Relaxed structures: TaW2Mo5

In TaW2Mo5, every W atom was replaced by Ti, V or Nb. Each began in the structure of TaW2Mo5, and the atoms and the lattice relaxed within its symmetry.

TaTi2Mo5 (I4/mmm), relaxed in r2SCAN+SOC:
{"group": "I4/mmm", "cell": {"a": 6.338, "c": 6.317}, "sites": [["Mo", "2b", 0, 0, 0.5], ["Mo", "8f", 0.25, 0.25, 0.25], ["Ta", "2a", 0, 0, 0], ["Ti", "4c", 0, 0.5, 0]]}

TaV2Mo5 (I4/mmm), relaxed in PBEsol:
{"group": "I4/mmm", "cell": {"a": 6.208, "c": 6.224}, "sites": [["Mo", "2b", 0, 0, 0.5], ["Mo", "8f", 0.25, 0.25, 0.25], ["Ta", "2a", 0, 0, 0], ["V", "4c", 0, 0.5, 0]]}

TaV2Mo5 (I4/mmm), relaxed in r2SCAN+SOC:
{"group": "I4/mmm", "cell": {"a": 6.248, "c": 6.264}, "sites": [["Mo", "2b", 0, 0, 0.5], ["Mo", "8f", 0.25, 0.25, 0.25], ["Ta", "2a", 0, 0, 0], ["V", "4c", 0, 0.5, 0]]}

TaNb2Mo5 (I4/mmm), relaxed in PBEsol:
{"group": "I4/mmm", "cell": {"a": 6.362, "c": 6.357}, "sites": [["Mo", "2b", 0, 0, 0.5], ["Mo", "8f", 0.25, 0.25, 0.25], ["Nb", "4c", 0, 0.5, 0], ["Ta", "2a", 0, 0, 0]]}

TaNb2Mo5 (I4/mmm), relaxed in r2SCAN+SOC:
{"group": "I4/mmm", "cell": {"a": 6.406, "c": 6.404}, "sites": [["Mo", "2b", 0, 0, 0.5], ["Mo", "8f", 0.25, 0.25, 0.25], ["Nb", "4c", 0, 0.5, 0], ["Ta", "2a", 0, 0, 0]]}

TaNb2Mo5 (I4/mmm), held on the lattice of TaW2Mo5, relaxed in r2SCAN:
{"group": "I4/mmm", "cell": {"a": 6.342, "c": 6.342}, "sites": [["Mo", "2b", 0, 0, 0.5], ["Mo", "8f", 0.25, 0.25, 0.25], ["Nb", "4c", 0, 0.5, 0], ["Ta", "2a", 0, 0, 0]]}

TaNb2Mo5 (I4/mmm), held on the lattice of TaW2Mo5, relaxed in PBEsol:
{"group": "I4/mmm", "cell": {"a": 6.303, "c": 6.302}, "sites": [["Mo", "2b", 0, 0, 0.5], ["Mo", "8f", 0.25, 0.25, 0.25], ["Nb", "4c", 0, 0.5, 0], ["Ta", "2a", 0, 0, 0]]}

TaNb2Mo5 (I4/mmm), held on the lattice of TaW2Mo5, relaxed in r2SCAN+SOC:
{"group": "I4/mmm", "cell": {"a": 6.342, "c": 6.339}, "sites": [["Mo", "2b", 0, 0, 0.5], ["Mo", "8f", 0.25, 0.25, 0.25], ["Nb", "4c", 0, 0.5, 0], ["Ta", "2a", 0, 0, 0]]}
